Relaxed surfaces of BaYbO2 (R-3m)

Miller indices refer to the conventional cell with roughly a = 3.6 Å, c = 17.8 Å. A slab's termination, or an adsorbate's site, needn't be the most stable one. Unless it was free, the lattice is the bulk crystal's, which may come from another functional.

A (0001) slab (4 Ba, 8 O and 4 Yb atoms, net moment 0.7 μB), relaxed in RPBE:
16
Lattice="3.6407 0 0 0 6.3058 0 0 0 28.2141" pbc="T T F"
Ba 0 0.205 8.14
O 1.82 5.461 9.638
O 0 1.907 9.909
Yb 0 4.028 10.801
Yb 1.82 1.036 11.104
O 1.82 3.214 12.181
O 0 0.024 12.466
Ba 1.82 5.212 14.024
Ba 0 2.145 14.19
O 1.82 1.027 15.748
O 0 4.143 16.033
Yb 0 0.015 17.11
Yb 1.82 3.328 17.413
O 1.82 5.45 18.305
O 0 1.895 18.576
Ba 1.82 0.846 20.074

A (0001) slab with O added as an adsorbate (8 Ba, 17 O and 8 Yb atoms, net moment 0.2 μB), relaxed in RPBE with the first 22 atoms held:
33
Lattice="3.6407 6.3058 0 -3.6407 6.3058 0 0 0 28.2141" pbc="T T F"
Ba 0 0.205 6.89
Ba 0 6.51 6.89
O -1.82 5.461 8.388
O 1.82 5.461 8.388
O 0 1.907 8.659
O 0 8.212 8.659
Yb 0 4.028 9.551
Yb 0 10.334 9.551
Yb -1.82 7.342 9.854
Yb 1.82 7.342 9.854
O -1.82 3.214 10.931
O 1.82 3.214 10.931
O 0 0.024 11.216
O 0 6.33 11.216
Ba -1.82 5.212 12.774
Ba 1.82 5.212 12.774
Ba 0 2.145 12.94
Ba 0 8.451 12.94
O -1.82 7.333 14.498
O 1.82 7.333 14.498
O 0 4.143 14.783
O 0 10.448 14.783
Yb 0 6.31 15.964
Yb 0 12.599 15.984
Yb -1.826 3.251 16.222
Yb 1.826 3.251 16.222
O -1.811 5.392 17.049
O 1.811 5.392 17.049
O 0 8.349 17.101
O 0 1.952 17.208
Ba -1.805 7.063 19.092
Ba 1.805 7.063 19.092
O 0 0.489 20.34

A (0001) slab with CO added as an adsorbate (8 Ba, 1 C, 17 O and 8 Yb atoms, net moment 1.3 μB), relaxed in RPBE with the first 22 atoms held:
34
Lattice="3.6407 6.3058 0 -3.6407 6.3058 0 0 0 28.2141" pbc="T T F"
Ba 0 0.205 6.89
Ba 0 6.51 6.89
O -1.82 5.461 8.388
O 1.82 5.461 8.388
O 0 1.907 8.659
O 0 8.212 8.659
Yb 0 4.028 9.551
Yb 0 10.334 9.551
Yb -1.82 7.342 9.854
Yb 1.82 7.342 9.854
O -1.82 3.214 10.931
O 1.82 3.214 10.931
O 0 0.024 11.216
O 0 6.33 11.216
Ba -1.82 5.212 12.774
Ba 1.82 5.212 12.774
Ba 0 2.145 12.94
Ba 0 8.451 12.94
O -1.82 7.333 14.498
O 1.82 7.333 14.498
O 0 4.143 14.783
O 0 10.448 14.783
Yb -3.616 6.325 15.865
Yb -0.025 6.325 15.865
Yb -1.82 3.326 16
Yb 1.82 3.154 16.172
O -1.82 5.409 17.053
O 1.82 5.4 17.167
O -0.008 1.89 17.265
O 0.008 8.196 17.265
C 1.82 5.162 18.55
Ba -1.82 7.125 18.844
O 1.82 3.94 18.865
Ba 1.82 8.019 18.983

A (0001) slab with CO added as an adsorbate (8 Ba, 1 C, 17 O and 8 Yb atoms, net moment 0.6 μB), relaxed in RPBE with the first 22 atoms held:
34
Lattice="3.6407 6.3058 0 -3.6407 6.3058 0 0 0 28.2141" pbc="T T F"
Ba 0 0.205 6.89
Ba 0 6.51 6.89
O -1.82 5.461 8.388
O 1.82 5.461 8.388
O 0 1.907 8.659
O 0 8.212 8.659
Yb 0 4.028 9.551
Yb 0 10.334 9.551
Yb -1.82 7.342 9.854
Yb 1.82 7.342 9.854
O -1.82 3.214 10.931
O 1.82 3.214 10.931
O 0 0.024 11.216
O 0 6.33 11.216
Ba -1.82 5.212 12.774
Ba 1.82 5.212 12.774
Ba 0 2.145 12.94
Ba 0 8.451 12.94
O -1.82 7.333 14.498
O 1.82 7.333 14.498
O 0 4.143 14.783
O 0 10.448 14.783
Yb -3.606 6.339 15.843
Yb -0.034 6.339 15.843
Yb -1.82 3.319 15.969
Yb 1.82 3.189 16.264
O -1.82 5.369 17.048
O 1.82 5.466 17.121
O 0.018 1.867 17.306
O -0.018 8.173 17.306
C 1.82 4.764 18.314
Ba -1.82 6.993 18.849
Ba 1.82 8.153 19.01
O 1.82 5.496 19.359

A (0001) slab with CO added as an adsorbate (8 Ba, 1 C, 17 O and 8 Yb atoms, net moment 0.7 μB), relaxed in RPBE with the first 22 atoms held:
34
Lattice="3.6407 6.3058 0 -3.6407 6.3058 0 0 0 28.2141" pbc="T T F"
Ba 0 0.205 6.89
Ba 0 6.51 6.89
O -1.82 5.461 8.388
O 1.82 5.461 8.388
O 0 1.907 8.659
O 0 8.212 8.659
Yb 0 4.028 9.551
Yb 0 10.334 9.551
Yb -1.82 7.342 9.854
Yb 1.82 7.342 9.854
O -1.82 3.214 10.931
O 1.82 3.214 10.931
O 0 0.024 11.216
O 0 6.33 11.216
Ba -1.82 5.212 12.774
Ba 1.82 5.212 12.774
Ba 0 2.145 12.94
Ba 0 8.451 12.94
O -1.82 7.333 14.498
O 1.82 7.333 14.498
O 0 4.143 14.783
O 0 10.448 14.783
Yb -3.61 6.357 15.82
Yb -0.048 6.324 15.86
Yb -1.802 3.303 15.978
Yb -1.792 9.468 16.333
O -1.821 5.358 17.013
O 1.797 5.53 17.219
O -0.021 8.154 17.248
O -0.004 1.917 17.281
C 2.272 4.787 18.273
Ba -2.039 6.781 18.927
Ba 1.694 8.031 18.974
O 2.796 5.491 19.219

A (0001) slab with CO added as an adsorbate (8 Ba, 1 C, 17 O and 8 Yb atoms, net moment 0.7 μB), relaxed in RPBE with the first 22 atoms held:
34
Lattice="3.6407 6.3058 0 -3.6407 6.3058 0 0 0 28.2141" pbc="T T F"
Ba 0 0.205 6.89
Ba 0 6.51 6.89
O -1.82 5.461 8.388
O 1.82 5.461 8.388
O 0 1.907 8.659
O 0 8.212 8.659
Yb 0 4.028 9.551
Yb 0 10.334 9.551
Yb -1.82 7.342 9.854
Yb 1.82 7.342 9.854
O -1.82 3.214 10.931
O 1.82 3.214 10.931
O 0 0.024 11.216
O 0 6.33 11.216
Ba -1.82 5.212 12.774
Ba 1.82 5.212 12.774
Ba 0 2.145 12.94
Ba 0 8.451 12.94
O -1.82 7.333 14.498
O 1.82 7.333 14.498
O 0 4.143 14.783
O 0 10.448 14.783
Yb -1.816 3.259 15.943
Yb -3.611 6.294 15.89
Yb 0.003 6.303 15.959
Yb -1.826 9.361 16.155
O -1.807 5.317 17.027
O 1.832 5.185 17.239
O -0.037 8.296 17.234
O -0.009 1.939 17.268
C 1.696 5.743 18.463
Ba -1.916 6.721 18.964
Ba 1.729 8.435 19.053
O 2.78 5.839 19.16

A (0001) slab (8 Ba, 16 O and 8 Yb atoms, net moment 1.8 μB), relaxed in RPBE with the first 22 atoms held:
32
Lattice="3.6407 6.3058 0 -3.6407 6.3058 0 0 0 28.2141" pbc="T T F"
Ba 0 0.205 6.89
Ba 0 6.51 6.89
O -1.82 5.461 8.388
O 1.82 5.461 8.388
O 0 1.907 8.659
O 0 8.212 8.659
Yb 0 4.028 9.551
Yb 0 10.334 9.551
Yb -1.82 7.342 9.854
Yb 1.82 7.342 9.854
O -1.82 3.214 10.931
O 1.82 3.214 10.931
O 0 0.024 11.216
O 0 6.33 11.216
Ba -1.82 5.212 12.774
Ba 1.82 5.212 12.774
Ba 0 2.145 12.94
Ba 0 8.451 12.94
O -1.82 7.333 14.498
O 1.82 7.333 14.498
O 0 4.143 14.783
O 0 10.448 14.783
Yb -0.001 0.012 15.859
Yb 0.001 6.318 15.86
Yb -1.82 3.327 16.153
Yb 1.82 3.325 16.169
O -1.821 5.438 17.05
O 1.82 5.447 17.056
O 0.005 1.892 17.331
O -0.006 8.198 17.332
Ba -1.821 7.14 18.82
Ba 1.82 7.171 18.817
